Relaxed structures from a DFT study of these cases:
- HfCl4 adsorbed on a full inhibitor layer of (dimethylamino)trimethylsilane (bound by SiMe3(NMe2) → SiC5H14N* + ½ H2; 2.0 per nm²) on bare W(110)
- the reaction HfCl4 → HfCl3* + Cl* at a full inhibitor layer of (dimethylamino)trimethylsilane (bound by SiMe3(NMe2) → SiC5H14N* + ½ H2; 2.0 per nm²) on bare W(110)
- the reaction HfCl4 → HfCl4* (between the inhibitors) at a full inhibitor layer of (dimethylamino)trimethylsilane (bound by SiMe3(NMe2) → SiC5H14N* + ½ H2; 2.0 per nm²) on bare W(110)
- the reaction [C5H14NSi]* + HfCl4 → Cl* + [C5H14NSi]HfCl3* at a full inhibitor layer of (dimethylamino)trimethylsilane (bound by SiMe3(NMe2) → SiC5H14N* + ½ H2; 2.0 per nm²) on bare W(110)
- HfCl4 adsorbed on a full inhibitor layer of (dimethylamino)trimethylsilane (bound by SiMe3(NMe2) → SiC5H14N* + ½ H2; 2.0 per nm²), less one molecule per cell, on bare W(110)
- the reaction HfCl4 → HfCl3* + Cl* at a full inhibitor layer of (dimethylamino)trimethylsilane (bound by SiMe3(NMe2) → SiC5H14N* + ½ H2; 2.0 per nm²), less one molecule per cell, on bare W(110)

They can include metastable forms and reference structures, such as a clean host or a free molecule. Learned potentials proposed many of the starting structures, and made any amorphous part.

A slab (C15Cl4H42HfN3Si3W84), relaxed in r2SCAN+rVV10 with the first 42 atoms held:
152
Lattice="12.9382 0 0 -5.9863 11.47 0 0 0 27.5" pbc="T T F"
W 3.862 0.273 6
W 11.586 0.819 6
W 6.373 1.365 6
W 1.159 1.912 6
W 8.883 2.458 6
W 3.669 3.004 6
W -1.545 3.55 6
W 6.179 4.096 6
W 0.965 4.643 6
W 8.69 5.189 6
W 3.476 5.735 6
W -1.738 6.281 6
W 5.986 6.827 6
W 0.772 7.374 6
W 8.497 7.92 6
W 3.283 8.466 6
W -1.931 9.012 6
W 5.793 9.558 6
W 0.579 10.104 6
W -4.635 10.651 6
W 3.09 11.197 6
W 0 0 8.235
W 7.724 0.546 8.235
W 2.51 1.092 8.235
W 10.235 1.639 8.235
W 5.021 2.185 8.235
W -0.193 2.731 8.235
W 7.531 3.277 8.235
W 2.317 3.823 8.235
W 10.042 4.37 8.235
W 4.828 4.916 8.235
W -0.386 5.462 8.235
W 7.338 6.008 8.235
W 2.124 6.554 8.235
W -3.09 7.101 8.235
W 4.635 7.647 8.235
W -0.579 8.193 8.235
W 7.145 8.739 8.235
W 1.931 9.285 8.235
W -3.283 9.832 8.235
W 4.441 10.378 8.235
W -0.772 10.924 8.235
W 5.806 9.547 10.444
W 3.868 0.27 10.474
W 11.586 0.824 10.471
W 6.368 1.378 10.466
W 1.167 1.918 10.479
W 8.883 2.458 10.489
W 3.668 2.986 10.473
W -1.542 3.55 10.464
W 6.183 4.112 10.473
W 0.956 4.639 10.474
W 8.685 5.182 10.487
W 3.472 5.725 10.463
W -1.744 6.265 10.482
W 5.98 6.83 10.467
W 0.776 7.386 10.478
W 8.489 7.906 10.476
W 3.282 8.473 10.476
W -1.933 9.015 10.465
W 0.584 10.111 10.486
W -4.623 10.669 10.476
W 3.073 11.187 10.474
W 0.029 0.029 12.61
W 10.274 1.648 12.618
W 5.064 2.174 12.606
W 2.29 3.868 12.637
W 4.786 4.921 12.609
W -0.408 5.474 12.633
W 2.118 6.575 12.617
W -3.113 7.086 12.627
W 4.596 7.671 12.599
W -0.592 8.187 12.619
W 7.131 8.771 12.603
W -3.274 9.819 12.612
W 4.437 10.354 12.616
W -0.743 10.915 12.615
W 7.767 0.509 12.676
W -0.183 2.711 12.683
W 7.555 3.258 12.664
W 9.991 4.378 12.723
W 7.299 6.058 12.731
W 2.521 1.083 12.759
W 1.886 9.236 12.807
C 9.417 0.256 14.315
C 0.774 3.545 14.547
H 4.255 10.897 14.492
C 8.935 3.797 14.65
H 1.816 4.026 14.629
H 7.902 3.308 14.717
H 9.969 1.116 14.778
H 0.189 4.339 15.047
N 2.561 1.262 15.148
H 4.633 1.67 15.095
H 5.074 5.763 15.132
N 7.165 6.088 15.108
H -2.893 7.369 15.112
H 12.453 0.097 15.25
H 9.536 3.056 15.194
N 1.885 9.312 15.195
H 6.112 7.907 15.305
H 7.873 8.085 15.271
H 3.63 3.094 15.379
H 6.045 4.292 15.353
H 2.481 7.294 15.396
H 0.245 8.004 15.425
H -0.199 9.713 15.355
H -4.133 10.75 15.419
H 3.814 8.456 15.453
H -2.376 10.928 15.462
H 6.065 0.459 15.632
C 3.737 2.036 15.615
C 5.981 5.351 15.607
C 7.055 7.465 15.644
Si 1.036 2.093 15.697
Si 8.681 5.296 15.715
C 0.537 9.011 15.743
Si 2.382 11 15.692
H -1.938 6.096 15.839
C 2.785 8.279 15.769
C -3.32 11.388 15.768
C -2.914 6.581 15.881
C -0.306 0.841 16.034
H 11.696 1.389 16.175
C 6.918 0.52 16.302
H 7.212 1.573 16.356
H 3.89 1.905 16.694
H 5.882 5.466 16.692
H 7.068 7.463 16.744
H -3.009 7.088 16.849
H 0.546 9.044 16.842
H 2.732 8.282 16.867
H -3.344 11.46 16.865
H -0.088 0.313 16.969
H 4.448 10.324 16.973
C 3.506 10.831 17.191
H 6.625 0.193 17.305
C 1.394 2.779 17.424
H 2.097 3.614 17.387
H 7.658 3.895 17.546
C 8.368 4.723 17.484
H 9.736 0.365 17.551
Cl 0.09 6.086 17.703
H 0.454 3.138 17.85
H 9.317 4.372 17.902
H 3.014 10.304 18.014
H 1.793 2.024 18.107
H 8.011 5.526 18.136
Cl 3.812 5.668 18.512
Hf 1.701 6.102 19.346
Cl 1.735 8.235 20.226
Cl 1.163 4.599 21.008

A slab (C15Cl4H42HfN3Si3W84), relaxed in r2SCAN+rVV10 with the first 42 atoms held:
152
Lattice="12.9382 0 0 -5.9863 11.47 0 0 0 27.5" pbc="T T F"
W 3.862 0.273 6
W 11.586 0.819 6
W 6.373 1.365 6
W 1.159 1.912 6
W 8.883 2.458 6
W 3.669 3.004 6
W -1.545 3.55 6
W 6.179 4.096 6
W 0.965 4.643 6
W 8.69 5.189 6
W 3.476 5.735 6
W -1.738 6.281 6
W 5.986 6.827 6
W 0.772 7.374 6
W 8.497 7.92 6
W 3.283 8.466 6
W -1.931 9.012 6
W 5.793 9.558 6
W 0.579 10.104 6
W -4.635 10.651 6
W 3.09 11.197 6
W 0 0 8.235
W 7.724 0.546 8.235
W 2.51 1.092 8.235
W 10.235 1.639 8.235
W 5.021 2.185 8.235
W -0.193 2.731 8.235
W 7.531 3.277 8.235
W 2.317 3.823 8.235
W 10.042 4.37 8.235
W 4.828 4.916 8.235
W -0.386 5.462 8.235
W 7.338 6.008 8.235
W 2.124 6.554 8.235
W -3.09 7.101 8.235
W 4.635 7.647 8.235
W -0.579 8.193 8.235
W 7.145 8.739 8.235
W 1.931 9.285 8.235
W -3.283 9.832 8.235
W 4.441 10.378 8.235
W -0.772 10.924 8.235
W 5.803 9.55 10.445
W 3.865 0.276 10.476
W 11.584 0.811 10.471
W 6.367 1.383 10.463
W 1.161 1.903 10.471
W 8.888 2.461 10.484
W 3.659 2.99 10.481
W -1.531 3.556 10.461
W 6.185 4.114 10.472
W 0.961 4.647 10.474
W 8.69 5.184 10.486
W 3.471 5.736 10.467
W -1.748 6.266 10.476
W 5.977 6.828 10.463
W 0.776 7.382 10.499
W 8.488 7.903 10.474
W 3.271 8.459 10.488
W -1.934 9.013 10.466
W 0.584 10.112 10.486
W -4.623 10.669 10.479
W 3.071 11.188 10.474
W 0.014 0.015 12.641
W 10.273 1.648 12.603
W 5.073 2.173 12.604
W -0.195 2.72 12.618
W 2.319 3.786 12.584
W 4.808 4.912 12.608
W -3.106 7.084 12.641
W 4.58 7.665 12.609
W -0.598 8.222 12.594
W 7.125 8.746 12.587
W -3.276 9.821 12.593
W 4.402 10.341 12.597
W -0.751 10.933 12.618
W 7.765 0.523 12.668
W 7.565 3.265 12.666
W 10.018 4.368 12.726
W -0.404 5.412 12.666
W 7.291 6.046 12.719
W 2.128 6.566 12.678
W 2.516 1.094 12.803
W 1.866 9.247 12.841
C 9.437 0.303 14.302
H 4.191 10.885 14.493
C 8.967 3.85 14.648
H 12.274 0.371 14.699
H 10.054 1.147 14.729
H 7.923 3.393 14.727
H -3.021 7.554 14.791
Cl 0.892 5.745 14.946
H 7.456 10.489 15.03
H 5.099 5.693 15.145
N 7.172 6.107 15.074
H -1.702 11.218 15.114
H 0.107 3.114 15.221
H 9.554 3.116 15.215
H 7.764 8.145 15.167
N 2.651 1.065 15.278
H 4.475 2.149 15.262
H 6.015 7.858 15.29
N 1.93 9.484 15.264
H 6.127 0.853 15.409
H 3.037 3.145 15.426
H 6.133 4.268 15.38
H -3.237 10.412 15.446
H 2.746 7.544 15.506
H 3.935 8.84 15.547
H -0.157 9.797 15.471
C 6.908 11.33 15.472
C 6.031 5.329 15.607
Si 8.743 5.405 15.646
H -1.927 6.411 15.598
C -2.945 6.792 15.603
C 7 7.485 15.588
H 0.354 8.113 15.619
C 3.486 2.2 15.732
Si 2.351 11.197 15.708
C -2.631 11.294 15.683
C 2.93 8.555 15.862
C 0.615 9.142 15.867
C 6.873 0.767 16.194
Si 1.093 1.115 16.236
H 6.185 10.916 16.18
C 0.344 2.807 16.259
H 7.246 1.775 16.403
H -3.066 7.397 16.512
H 5.94 5.467 16.689
H 7.065 7.51 16.686
H 3.624 2.188 16.824
H -0.634 2.637 16.754
H -2.394 11.293 16.753
H 2.867 8.566 16.955
H 0.653 9.229 16.962
H 6.419 0.383 17.112
H 4.313 10.61 17.202
C 3.39 11.184 17.274
Hf 1.008 4.596 17.354
Cl 3.234 5.362 17.378
H 9.643 0.75 17.512
C 8.573 4.932 17.455
H 7.871 4.11 17.608
H 9.552 4.608 17.821
C 1.433 0.491 17.967
Cl -0.706 6.063 18.003
H -4.391 10.881 17.964
H 8.263 5.767 18.09
H 2.824 10.798 18.126
H 2.273 0.968 18.474
H 0.548 0.69 18.578
Cl 1.128 3.501 19.418

A slab (C15Cl4H42HfN3Si3W84), relaxed in r2SCAN+rVV10 with the first 42 atoms held:
152
Lattice="12.9382 0 0 -5.9863 11.47 0 0 0 27.5" pbc="T T F"
W 3.862 0.273 6
W 11.586 0.819 6
W 6.373 1.365 6
W 1.159 1.912 6
W 8.883 2.458 6
W 3.669 3.004 6
W -1.545 3.55 6
W 6.179 4.096 6
W 0.965 4.643 6
W 8.69 5.189 6
W 3.476 5.735 6
W -1.738 6.281 6
W 5.986 6.827 6
W 0.772 7.374 6
W 8.497 7.92 6
W 3.283 8.466 6
W -1.931 9.012 6
W 5.793 9.558 6
W 0.579 10.104 6
W -4.635 10.651 6
W 3.09 11.197 6
W 0 0 8.235
W 7.724 0.546 8.235
W 2.51 1.092 8.235
W 10.235 1.639 8.235
W 5.021 2.185 8.235
W -0.193 2.731 8.235
W 7.531 3.277 8.235
W 2.317 3.823 8.235
W 10.042 4.37 8.235
W 4.828 4.916 8.235
W -0.386 5.462 8.235
W 7.338 6.008 8.235
W 2.124 6.554 8.235
W -3.09 7.101 8.235
W 4.635 7.647 8.235
W -0.579 8.193 8.235
W 7.145 8.739 8.235
W 1.931 9.285 8.235
W -3.283 9.832 8.235
W 4.441 10.378 8.235
W -0.772 10.924 8.235
W 5.805 9.547 10.444
W 3.867 0.269 10.476
W 11.583 0.821 10.467
W 6.367 1.378 10.465
W 1.168 1.917 10.477
W 8.882 2.458 10.486
W 3.67 2.985 10.467
W -1.54 3.552 10.465
W 6.185 4.115 10.472
W 0.956 4.642 10.471
W 8.686 5.183 10.487
W 3.475 5.727 10.461
W -1.744 6.266 10.481
W 5.983 6.831 10.468
W 0.774 7.385 10.482
W 8.49 7.906 10.477
W 3.282 8.472 10.477
W -1.932 9.015 10.468
W 0.582 10.11 10.488
W -4.622 10.669 10.479
W 3.071 11.185 10.472
W 0.025 0.031 12.61
W 10.267 1.647 12.613
W 5.057 2.176 12.6
W 2.302 3.87 12.618
W 4.79 4.925 12.605
W 2.132 6.587 12.619
W -3.105 7.081 12.623
W 4.6 7.671 12.604
W -0.587 8.179 12.621
W 7.135 8.772 12.604
W -3.275 9.824 12.616
W 4.435 10.355 12.617
W -0.75 10.919 12.623
W 7.759 0.508 12.669
W -0.193 2.704 12.664
W 7.552 3.259 12.661
W 9.991 4.376 12.724
W -0.396 5.455 12.656
W 7.304 6.059 12.738
W 2.506 1.095 12.775
W 1.884 9.235 12.815
C 9.396 0.265 14.31
C 0.715 3.686 14.458
H 4.214 10.895 14.503
C 8.942 3.784 14.642
H 1.789 4.108 14.565
H 7.897 3.319 14.708
H 9.95 1.122 14.774
H 0.171 4.516 14.962
N 7.196 6.086 15.123
H -2.798 7.32 15.129
N 2.467 1.37 15.163
H 4.547 1.74 15.178
H 9.525 3.031 15.188
H 5.101 5.801 15.189
N 1.901 9.326 15.2
H 12.344 0.226 15.302
H 6.162 7.916 15.325
H 7.926 8.075 15.289
H 3.565 3.187 15.379
H 6.046 4.307 15.351
H 2.602 7.348 15.437
H 3.875 8.576 15.449
H -0.207 9.599 15.362
H 5.943 0.362 15.537
H 0.348 7.927 15.487
H -4.264 10.873 15.463
Si 0.933 2.234 15.64
C 6.008 5.361 15.632
H -2.509 11.033 15.568
C 3.642 2.135 15.653
Si 8.71 5.28 15.718
C 7.101 7.464 15.661
Si 2.314 11.041 15.671
C 2.529 0.041 15.825
C 2.86 8.354 15.784
C 0.577 8.96 15.768
H -1.906 6.043 15.921
C -2.873 6.55 15.91
C -0.417 1.009 16.045
C 6.786 0.511 16.208
H 7.012 1.582 16.203
H 11.588 1.57 16.155
H 3.748 2.038 16.741
H 5.939 5.451 16.721
H 7.114 7.459 16.762
H 2.466 0.145 16.918
H -3.001 7.071 16.866
H 2.819 8.378 16.881
H 0.59 9.032 16.866
H -0.198 0.539 17.01
H 4.359 10.512 17.052
H 6.503 0.222 17.226
C 3.384 10.974 17.217
C 1.256 3.018 17.334
H 1.955 3.854 17.257
H 9.545 0.533 17.55
H 7.696 3.852 17.534
C 8.411 4.676 17.48
H 0.301 3.395 17.712
H 9.364 4.31 17.877
H 2.889 10.452 18.04
H 1.642 2.307 18.07
Cl -0.067 6.324 18.128
H 8.071 5.468 18.153
Cl 3.736 5.753 18.341
Hf 1.752 5.984 19.505
Cl 1.968 7.908 20.752
Cl 1.407 4.214 20.94

A slab (C15Cl4H42HfN3Si3W84), relaxed in r2SCAN+rVV10 with the first 42 atoms held:
152
Lattice="12.9382 0 0 -5.9863 11.47 0 0 0 27.5" pbc="T T F"
W 3.862 0.273 6
W 11.586 0.819 6
W 6.373 1.365 6
W 1.159 1.912 6
W 8.883 2.458 6
W 3.669 3.004 6
W -1.545 3.55 6
W 6.179 4.096 6
W 0.965 4.643 6
W 8.69 5.189 6
W 3.476 5.735 6
W -1.738 6.281 6
W 5.986 6.827 6
W 0.772 7.374 6
W 8.497 7.92 6
W 3.283 8.466 6
W -1.931 9.012 6
W 5.793 9.558 6
W 0.579 10.104 6
W -4.635 10.651 6
W 3.09 11.197 6
W 0 0 8.235
W 7.724 0.546 8.235
W 2.51 1.092 8.235
W 10.235 1.639 8.235
W 5.021 2.185 8.235
W -0.193 2.731 8.235
W 7.531 3.277 8.235
W 2.317 3.823 8.235
W 10.042 4.37 8.235
W 4.828 4.916 8.235
W -0.386 5.462 8.235
W 7.338 6.008 8.235
W 2.124 6.554 8.235
W -3.09 7.101 8.235
W 4.635 7.647 8.235
W -0.579 8.193 8.235
W 7.145 8.739 8.235
W 1.931 9.285 8.235
W -3.283 9.832 8.235
W 4.441 10.378 8.235
W -0.772 10.924 8.235
W -1.953 9.021 10.437
W 5.796 9.554 10.447
W 3.87 0.274 10.488
W 11.589 0.814 10.467
W 6.379 1.375 10.473
W 1.167 1.911 10.468
W 8.883 2.458 10.486
W 3.664 2.981 10.484
W -1.54 3.563 10.453
W 6.182 4.105 10.474
W 0.965 4.65 10.484
W 8.69 5.183 10.484
W 3.471 5.724 10.461
W -1.75 6.271 10.48
W 5.979 6.828 10.458
W 0.776 7.362 10.476
W 8.489 7.905 10.472
W 3.271 8.462 10.482
W 0.585 10.116 10.488
W -4.629 10.675 10.488
W 3.075 11.192 10.499
W 10.307 1.651 12.607
W 5.114 2.173 12.628
W -0.2 2.68 12.603
W 2.333 3.808 12.619
W 4.813 4.891 12.595
W -3.135 7.1 12.645
W 4.609 7.681 12.57
W -0.638 8.202 12.601
W 7.127 8.771 12.611
W -3.269 9.797 12.602
W -0.733 10.925 12.591
W -5.964 11.426 12.63
W 7.578 3.252 12.663
W 9.981 4.391 12.715
W -0.435 5.489 12.727
W 7.277 6.069 12.692
W 2.145 6.508 12.719
W 4.426 10.355 12.654
W 7.815 0.544 12.753
W 2.563 1.063 12.832
W 1.86 9.227 12.773
C 9.512 0.434 14.449
C 1.33 2.718 14.365
H 10.393 1.171 14.527
H 0.222 2.912 14.577
C 8.851 3.964 14.645
H 4.093 10.9 14.583
H 7.908 3.324 14.708
H 1.785 3.69 14.718
H 4.861 5.434 14.759
H 5.175 1.473 14.941
N 6.875 6.051 15.013
H -2.894 7.284 15.056
Hf 0.38 7.5 15.055
N 3.178 0.815 15.181
H 9.544 3.298 15.164
H 6.002 4.122 15.235
H 5.53 7.675 15.174
H 7.248 8.141 15.158
Cl 1.871 9.454 15.231
H -5.533 10.838 15.208
H 3.992 2.77 15.315
Cl -0.651 5.205 15.28
Cl 2.503 6.279 15.287
H -1.493 10.63 15.294
C 5.752 5.17 15.377
H -3.209 10.209 15.369
C 4.273 1.738 15.528
C 6.531 7.395 15.521
Si 1.643 1.503 15.74
Si 8.415 5.414 15.726
C -2.465 10.947 15.686
H 12.318 0.61 15.866
C -3.385 6.854 15.944
C 0.375 0.172 15.952
H 7.135 2.035 16.084
H 10.973 2.508 16.229
H 5.22 10.167 16.284
Si 9.163 0.665 16.371
H 5.428 5.34 16.412
H -3.903 7.677 16.444
H 6.724 0.379 16.528
H 4.548 1.644 16.587
H -2.573 6.553 16.604
H 6.527 7.415 16.621
C 7.415 1.201 16.727
H 4.206 8.828 16.823
H -2.399 10.941 16.782
H -5.534 11.191 16.947
C 10.407 1.959 16.986
Cl -0.693 8.354 17.044
C 4.58 9.826 17.098
H 2.47 3.28 17.299
N 3.477 10.73 17.33
C 1.817 2.408 17.364
H 7.385 3.996 17.55
C 8.013 4.885 17.487
H 11.124 1.453 17.637
H 9.886 2.696 17.603
H 0.827 2.767 17.664
H 7.3 1.513 17.768
H 8.945 4.672 18.016
H 7.52 5.691 18.038
H 2.163 9.193 17.955
H 5.205 9.713 17.996
H 2.184 1.757 18.162
C 2.543 10.17 18.286
H 1.686 10.821 18.44
H 3.036 10.024 19.256

A slab (C15Cl4H42HfN3Si3W84), relaxed in r2SCAN+rVV10 with the first 42 atoms held:
152
Lattice="12.9382 0 0 -5.9863 11.47 0 0 0 27.5" pbc="T T F"
W 3.862 0.273 6
W 11.586 0.819 6
W 6.373 1.365 6
W 1.159 1.912 6
W 8.883 2.458 6
W 3.669 3.004 6
W -1.545 3.55 6
W 6.179 4.096 6
W 0.965 4.643 6
W 8.69 5.189 6
W 3.476 5.735 6
W -1.738 6.281 6
W 5.986 6.827 6
W 0.772 7.374 6
W 8.497 7.92 6
W 3.283 8.466 6
W -1.931 9.012 6
W 5.793 9.558 6
W 0.579 10.104 6
W -4.635 10.651 6
W 3.09 11.197 6
W 0 0 8.235
W 7.724 0.546 8.235
W 2.51 1.092 8.235
W 10.235 1.639 8.235
W 5.021 2.185 8.235
W -0.193 2.731 8.235
W 7.531 3.277 8.235
W 2.317 3.823 8.235
W 10.042 4.37 8.235
W 4.828 4.916 8.235
W -0.386 5.462 8.235
W 7.338 6.008 8.235
W 2.124 6.554 8.235
W -3.09 7.101 8.235
W 4.635 7.647 8.235
W -0.579 8.193 8.235
W 7.145 8.739 8.235
W 1.931 9.285 8.235
W -3.283 9.832 8.235
W 4.441 10.378 8.235
W -0.772 10.924 8.235
W -1.952 9.031 10.435
W 3.855 0.278 10.473
W 11.589 0.815 10.467
W 6.371 1.369 10.485
W 1.166 1.913 10.469
W 8.878 2.455 10.489
W 3.663 2.983 10.488
W -1.541 3.565 10.45
W 6.185 4.105 10.478
W 0.968 4.65 10.486
W 8.689 5.182 10.484
W 3.475 5.724 10.467
W -1.751 6.266 10.476
W 5.981 6.826 10.459
W 0.778 7.353 10.463
W 8.487 7.903 10.471
W 3.278 8.461 10.474
W 5.794 9.554 10.452
W 0.584 10.116 10.491
W -4.631 10.673 10.488
W 3.076 11.195 10.499
W 10.306 1.649 12.601
W 5.097 2.184 12.622
W -0.2 2.69 12.6
W 2.336 3.818 12.629
W 4.818 4.897 12.607
W -3.135 7.082 12.639
W 4.61 7.69 12.574
W -0.656 8.156 12.587
W 7.135 8.766 12.613
W -3.259 9.791 12.599
W -0.748 10.882 12.611
W 6.967 11.422 12.63
W 7.572 3.243 12.676
W 9.988 4.384 12.719
W -0.419 5.488 12.734
W 7.284 6.059 12.701
W 2.148 6.527 12.724
W 1.854 9.196 12.699
W 4.406 10.355 12.655
W 7.823 0.567 12.807
W 2.562 1.065 12.827
C 1.32 2.711 14.351
C 9.534 0.477 14.459
H 10.403 1.22 14.552
H 0.216 2.961 14.551
Cl 0.811 10.648 14.598
H 4.098 10.934 14.578
H 7.937 3.368 14.721
H 1.821 3.663 14.719
C 8.915 3.956 14.666
H 4.931 5.416 14.835
N 6.946 6.05 15.038
H -2.838 7.358 15.047
Hf 0.444 7.484 15.009
H 7.178 10.851 14.976
H 5.073 1.221 15.089
H 7.309 8.143 15.148
N 3.029 0.684 15.185
H 9.571 3.265 15.206
H 5.595 7.663 15.199
H 6.077 4.121 15.299
Cl -0.568 5.259 15.321
H -3.554 10.125 15.259
H 3.969 2.568 15.435
C 5.831 5.171 15.439
Cl 2.647 6.547 15.364
H -1.807 10.387 15.367
C 6.602 7.398 15.535
C 4.165 1.512 15.634
Si 1.51 1.438 15.687
Si 8.509 5.434 15.725
C -2.775 10.776 15.673
C 0.186 0.141 15.778
H 12.14 0.603 15.757
C -3.307 6.901 15.934
H 4.856 9.801 15.937
H 7.083 2.057 16.079
Si 9.067 0.585 16.336
H -3.855 7.699 16.443
H 5.538 5.352 16.482
H 10.904 2.368 16.554
H -2.487 6.617 16.593
H 6.618 7.434 16.634
H 4.352 1.375 16.707
H -5.717 11.057 16.72
C 7.408 1.312 16.807
H -2.827 10.734 16.77
H 6.632 0.551 16.866
C 4.352 9.658 16.896
Cl -0.412 8.553 16.983
H 4.113 8.592 16.98
N 3.133 10.441 16.985
C 10.372 1.665 17.201
C 1.632 2.255 17.363
H 2.331 3.093 17.373
C 8.173 4.906 17.499
H 0.646 2.65 17.628
H 7.465 4.082 17.584
H 11.124 1.037 17.686
H 5.07 9.903 17.699
H 7.49 1.795 17.784
H 9.116 4.579 17.947
H 9.889 2.251 17.986
H 1.923 1.55 18.147
H 7.806 5.738 18.107
C 2.475 10.176 18.257
H 1.519 10.69 18.323
H 2.274 9.105 18.353
H 3.096 10.479 19.117

A slab (C15Cl4H42HfN3Si3W84), relaxed in r2SCAN+rVV10 with the first 42 atoms held:
152
Lattice="12.9382 0 0 -5.9863 11.47 0 0 0 27.5" pbc="T T F"
W 3.862 0.273 6
W 11.586 0.819 6
W 6.373 1.365 6
W 1.159 1.912 6
W 8.883 2.458 6
W 3.669 3.004 6
W -1.545 3.55 6
W 6.179 4.096 6
W 0.965 4.643 6
W 8.69 5.189 6
W 3.476 5.735 6
W -1.738 6.281 6
W 5.986 6.827 6
W 0.772 7.374 6
W 8.497 7.92 6
W 3.283 8.466 6
W -1.931 9.012 6
W 5.793 9.558 6
W 0.579 10.104 6
W -4.635 10.651 6
W 3.09 11.197 6
W 0 0 8.235
W 7.724 0.546 8.235
W 2.51 1.092 8.235
W 10.235 1.639 8.235
W 5.021 2.185 8.235
W -0.193 2.731 8.235
W 7.531 3.277 8.235
W 2.317 3.823 8.235
W 10.042 4.37 8.235
W 4.828 4.916 8.235
W -0.386 5.462 8.235
W 7.338 6.008 8.235
W 2.124 6.554 8.235
W -3.09 7.101 8.235
W 4.635 7.647 8.235
W -0.579 8.193 8.235
W 7.145 8.739 8.235
W 1.931 9.285 8.235
W -3.283 9.832 8.235
W 4.441 10.378 8.235
W -0.772 10.924 8.235
W -1.541 3.566 10.449
W 3.481 5.721 10.442
W 3.856 0.277 10.47
W 11.59 0.813 10.467
W 6.372 1.369 10.485
W 1.168 1.911 10.47
W 8.88 2.456 10.484
W 3.663 2.98 10.491
W 6.188 4.104 10.472
W 0.963 4.63 10.471
W 8.69 5.187 10.484
W -1.751 6.27 10.476
W 5.981 6.828 10.459
W 0.762 7.365 10.475
W 8.485 7.906 10.473
W 3.286 8.472 10.469
W -1.942 9.02 10.454
W 5.795 9.554 10.454
W 0.587 10.117 10.499
W -4.625 10.669 10.492
W 3.073 11.19 10.507
W 10.311 1.656 12.601
W 5.095 2.2 12.622
W -0.195 2.686 12.595
W 2.331 3.837 12.648
W 4.79 4.921 12.605
W 2.134 6.507 12.611
W 4.574 7.695 12.586
W -0.642 8.139 12.627
W 7.124 8.762 12.614
W -3.263 9.796 12.604
W -0.75 10.875 12.6
W 6.967 11.416 12.626
W 7.568 3.251 12.671
W 9.985 4.385 12.709
W -0.415 5.488 12.745
W 7.263 6.059 12.699
W -3.138 7.085 12.656
W 4.411 10.363 12.661
W 7.833 0.577 12.792
W 2.57 1.076 12.834
W 1.876 9.142 12.775
C 1.329 2.677 14.335
C 9.546 0.489 14.45
H 10.427 1.221 14.544
H 0.222 2.898 14.547
Cl 0.815 10.685 14.543
C 8.902 3.975 14.65
H 4.089 10.938 14.582
H 7.905 3.423 14.715
H 1.818 3.643 14.695
H -2.721 7.346 14.885
H 4.907 5.516 14.959
N 6.952 6.095 15.028
H 7.226 10.862 15.027
H 5.108 1.261 15.05
Hf 0.875 7.093 15.074
H 7.324 8.193 15.08
N 3.069 0.701 15.185
H 9.538 3.277 15.203
H 5.609 7.713 15.211
H 6.049 4.185 15.325
Cl -0.589 5.131 15.3
H -3.51 10.144 15.279
H -1.76 10.403 15.344
H 3.993 2.597 15.423
C 5.837 5.239 15.496
C 6.63 7.456 15.507
C 4.205 1.542 15.612
Si 1.553 1.449 15.711
Si 8.537 5.489 15.672
C -2.721 10.796 15.672
C 0.235 0.152 15.828
H 12.188 0.613 15.804
C -3.251 6.946 15.773
H 4.952 9.92 16.015
H 7.119 2.13 16.104
H -3.775 7.794 16.221
Si 9.083 0.623 16.331
H 10.931 2.404 16.511
Cl 2.62 6.345 16.545
H -2.441 6.683 16.453
H 5.629 5.412 16.559
H 6.692 7.518 16.604
Cl -0.324 8.487 16.612
H 4.415 1.404 16.68
H 6.636 0.591 16.806
C 7.421 1.344 16.797
H -2.746 10.757 16.771
H -5.667 11.078 16.775
C 4.406 9.74 16.944
H 4.188 8.669 16.996
N 3.164 10.49 16.987
C 10.385 1.722 17.17
H 2.37 3.166 17.334
C 1.697 2.307 17.36
C 8.28 5.014 17.472
H 0.708 2.682 17.642
H 7.589 4.181 17.604
H 11.125 1.103 17.682
H 7.492 1.776 17.798
H 5.076 9.99 17.785
H 9.898 2.334 17.934
H 9.246 4.712 17.889
H 7.923 5.855 18.074
H 2.026 1.627 18.15
H 2.264 9.067 18.232
C 2.416 10.15 18.19
H 1.433 10.616 18.189
H 2.946 10.453 19.108
